Relaxed crystal structures

MnAs (F-43m), relaxed in r2SCAN:
{"group": "F-43m", "cell": {"a": 5.721}, "sites": [["Mn", "4a", 0, 0, 0], ["As", "4c", 0.25, 0.25, 0.25]]}

MnN (P63mc), relaxed in r2SCAN:
{"group": "P6_3mc", "cell": {"a": 3.123, "c": 5.213}, "sites": [["Mn", "2b", "1/3", "2/3", 0], ["N", "2b", "1/3", "2/3", 0.3714]]}

MnAs (Fm-3m), relaxed in r2SCAN:
{"group": "Fm-3m", "cell": {"a": 5.227}, "sites": [["Mn", "4a", 0, 0, 0], ["As", "4b", 0.5, 0.5, 0.5]]}

MnAs (Fm-3m), relaxed in HSE06:
{"group": "Fm-3m", "cell": {"a": 5.289}, "sites": [["Mn", "4a", 0, 0, 0], ["As", "4b", 0.5, 0.5, 0.5]]}

MnAs (P63/mmc), relaxed in r2SCAN:
{"group": "P6_3/mmc", "cell": {"a": 4.384, "c": 5.147}, "sites": [["Mn", "2c", "1/3", "2/3", 0.25], ["As", "2d", "1/3", "2/3", 0.75]]}
